Relaxed structures: Pm-3m FeNi3(100) on P4/mbm KAlF4(001)

2 cells of FeNi3(100) on 1 of KAlF4(001), with [01-1] along [100]; the film is strained by +0.5% and +0.5% in the plane and −0.6% along its normal. The learned potential PET-MAD placed the film on the substrate, for up to three pairs of terminations. DFT then relaxed up to 6 Å on each side of the interface, with the rest of the substrate held and the rest of the film rigid, and the same atoms of each slab alone.

The interface (6 Al, 24 F, 8 Fe, 6 K and 24 Ni atoms), relaxed in r2SCAN+rVV10:
68
Lattice="4.9816 0 0 0 4.9816 0 0 0 46.08" pbc="T T F"
K 4.971 2.484 6.848
F 2.482 2.501 7.502
F 4.96 4.974 7.502
Al 4.971 0 9.274
F 1.517 0.964 9.271
F 4.023 1.542 9.272
Al 2.48 2.493 9.274
F 0.935 3.437 9.275
F 3.441 4.021 9.294
F 4.978 0.007 11.045
F 2.476 2.484 11.046
K 2.491 0 12.356
K 0 2.491 12.356
F 0 0 13.65
F 2.491 2.491 13.65
Al 0 0 15.418
F 1.546 0.945 15.418
F 4.037 1.546 15.418
Al 2.491 2.491 15.418
F 0.945 3.436 15.418
F 3.436 4.037 15.418
F 0 0 17.186
F 2.491 2.491 17.186
K 2.491 0 18.48
K 0 2.491 18.48
F 0.017 0.017 19.782
F 2.534 2.503 19.781
F 1.579 0.956 21.533
F 4.054 1.542 21.549
F 0.993 3.464 21.521
Al 0.033 0.012 21.551
Al 2.523 2.503 21.551
F 3.469 4.048 21.551
F 0.046 0.007 23.322
F 2.51 2.504 23.321
K 2.535 0.015 23.921
Ni 1.845 1.337 27.088
Ni 4.335 1.335 27.071
Ni 1.845 3.826 27.091
Ni 4.336 3.828 27.072
Fe 0.596 0.092 28.717
Fe 3.095 2.581 28.718
Ni 3.092 0.091 28.76
Ni 0.596 2.581 28.764
Ni 1.845 1.336 30.502
Ni 4.335 1.336 30.504
Ni 1.845 3.827 30.501
Ni 4.335 3.828 30.504
Fe 0.6 0.091 32.24
Ni 3.09 0.091 32.24
Ni 0.6 2.582 32.24
Fe 3.09 2.582 32.24
Ni 1.845 1.336 33.982
Ni 4.336 1.336 33.982
Ni 1.845 3.827 33.982
Ni 4.336 3.827 33.982
Fe 0.6 0.091 35.725
Ni 3.09 0.091 35.725
Ni 0.6 2.582 35.725
Fe 3.09 2.582 35.725
Ni 1.845 1.336 37.467
Ni 4.336 1.336 37.467
Ni 1.845 3.827 37.467
Ni 4.336 3.827 37.467
Fe 0.6 0.091 39.209
Ni 3.09 0.091 39.209
Ni 0.6 2.582 39.209
Fe 3.09 2.582 39.209

The slab of P4/mbm KAlF4(001) alone (6 Al, 24 F and 6 K atoms), relaxed in r2SCAN+rVV10:
36
Lattice="4.9816 0 0 0 4.9816 0 0 0 30.24" pbc="T T F"
K 4.971 2.484 6.554
F 2.482 2.501 7.209
F 4.96 4.974 7.209
Al 4.971 0 8.981
F 1.517 0.964 8.978
F 4.023 1.542 8.979
Al 2.48 2.493 8.981
F 0.935 3.437 8.982
F 3.441 4.021 9.001
F 4.978 0.007 10.752
F 2.476 2.484 10.753
K 2.491 0 12.063
K 0 2.491 12.063
F 0 0 13.357
F 2.491 2.491 13.357
Al 0 0 15.125
F 1.546 0.945 15.125
F 4.037 1.546 15.125
Al 2.491 2.491 15.125
F 0.945 3.436 15.125
F 3.436 4.037 15.125
F 0 0 16.893
F 2.491 2.491 16.893
K 2.491 0 18.187
K 0 2.491 18.187
F 4.919 0.064 19.497
F 2.566 2.429 19.497
F 0.944 3.429 21.119
F 1.534 0.925 21.255
Al 2.476 2.475 21.263
F 3.423 4.018 21.264
Al 4.971 4.962 21.263
F 4.001 1.504 21.375
F 2.386 2.524 23.029
F 0.046 4.878 23.029
K 2.529 0.028 23.669

The strained slab of Pm-3m FeNi3(100) alone (8 Fe and 24 Ni atoms), relaxed in r2SCAN+rVV10:
32
Lattice="4.9816 0 0 0 4.9816 0 0 0 25.6" pbc="T T F"
Ni 1.845 1.336 6.765
Ni 4.335 1.336 6.765
Ni 1.844 3.827 6.765
Ni 4.335 3.827 6.765
Fe 0.599 0.09 8.403
Ni 3.09 0.09 8.446
Ni 0.599 2.581 8.446
Fe 3.09 2.581 8.403
Ni 1.845 1.336 10.189
Ni 4.335 1.336 10.189
Ni 1.845 3.827 10.189
Ni 4.335 3.827 10.189
Fe 0.599 0.091 11.929
Ni 3.09 0.091 11.929
Ni 0.599 2.581 11.929
Fe 3.09 2.581 11.929
Ni 1.845 1.336 13.671
Ni 4.335 1.336 13.671
Ni 1.845 3.827 13.671
Ni 4.335 3.827 13.671
Fe 0.599 0.091 15.414
Ni 3.09 0.091 15.414
Ni 0.599 2.581 15.414
Fe 3.09 2.581 15.414
Ni 1.845 1.336 17.156
Ni 4.335 1.336 17.156
Ni 1.845 3.827 17.156
Ni 4.335 3.827 17.156
Fe 0.599 0.091 18.899
Ni 3.09 0.091 18.899
Ni 0.599 2.581 18.899
Fe 3.09 2.581 18.899

The interface (6 Al, 24 F, 8 Fe, 6 K and 24 Ni atoms), relaxed in r2SCAN+rVV10:
68
Lattice="4.9816 0 0 0 4.9816 0 0 0 46.08" pbc="T T F"
K 4.971 2.484 6.679
F 2.482 2.501 7.333
F 4.96 4.974 7.333
Al 4.971 0 9.106
F 1.517 0.964 9.103
F 4.023 1.542 9.104
Al 2.48 2.493 9.106
F 0.935 3.437 9.106
F 3.441 4.021 9.125
F 4.978 0.007 10.877
F 2.476 2.484 10.877
K 2.491 0 12.187
K 0 2.491 12.187
F 0 0 13.481
F 2.491 2.491 13.481
Al 0 0 15.249
F 1.546 0.945 15.249
F 4.037 1.546 15.249
Al 2.491 2.491 15.249
F 0.945 3.436 15.249
F 3.436 4.037 15.249
F 0 0 17.018
F 2.491 2.491 17.018
K 2.491 0 18.311
K 0 2.491 18.311
F 2.411 2.588 19.627
F 0.098 4.909 19.626
F 4.059 1.573 21.205
Al 0.033 0.043 21.39
F 1.581 0.987 21.387
Al 2.529 2.528 21.391
F 3.474 4.075 21.381
F 1.008 3.503 21.543
F 4.946 0.158 23.155
F 2.648 2.465 23.155
K 2.466 4.966 23.775
Fe 0.773 0.789 27.146
Fe 3.236 3.308 27.149
Ni 3.252 0.805 27.261
Ni 0.763 3.298 27.26
Ni 2.007 2.052 28.918
Ni 4.499 2.053 28.916
Ni 2.007 4.543 28.921
Ni 4.499 4.542 28.918
Fe 0.761 0.809 30.659
Ni 3.253 0.807 30.673
Ni 0.764 3.299 30.674
Fe 3.256 3.296 30.658
Ni 2.009 2.053 32.411
Ni 4.5 2.053 32.411
Ni 2.009 4.544 32.411
Ni 4.5 4.544 32.411
Fe 0.763 0.808 34.154
Ni 3.254 0.808 34.154
Ni 0.763 3.298 34.154
Fe 3.254 3.298 34.154
Ni 2.009 2.053 35.896
Ni 4.5 2.053 35.896
Ni 2.009 4.544 35.896
Ni 4.5 4.544 35.896
Fe 0.763 0.808 37.638
Ni 3.254 0.808 37.638
Ni 0.763 3.298 37.638
Fe 3.254 3.298 37.638
Ni 2.009 2.053 39.381
Ni 4.5 2.053 39.381
Ni 2.009 4.544 39.381
Ni 4.5 4.544 39.381

The strained slab of Pm-3m FeNi3(100) alone (8 Fe and 24 Ni atoms), relaxed in r2SCAN+rVV10:
32
Lattice="4.9816 0 0 0 4.9816 0 0 0 25.6" pbc="T T F"
Fe 0.766 0.811 6.67
Fe 3.257 3.302 6.67
Ni 3.257 0.811 6.78
Ni 0.766 3.302 6.78
Ni 2.011 2.056 8.436
Ni 4.502 2.056 8.436
Ni 2.011 4.547 8.436
Ni 4.502 4.547 8.436
Fe 0.766 0.811 10.177
Ni 3.257 0.811 10.191
Ni 0.766 3.302 10.191
Fe 3.257 3.302 10.177
Ni 2.011 2.056 11.929
Ni 4.502 2.056 11.929
Ni 2.011 4.547 11.929
Ni 4.502 4.547 11.929
Fe 0.766 0.811 13.671
Ni 3.257 0.811 13.671
Ni 0.766 3.302 13.671
Fe 3.257 3.302 13.671
Ni 2.011 2.056 15.414
Ni 4.502 2.056 15.414
Ni 2.011 4.547 15.414
Ni 4.502 4.547 15.414
Fe 0.766 0.811 17.156
Ni 3.257 0.811 17.156
Ni 0.766 3.302 17.156
Fe 3.257 3.302 17.156
Ni 2.011 2.056 18.899
Ni 4.502 2.056 18.899
Ni 2.011 4.547 18.899
Ni 4.502 4.547 18.899
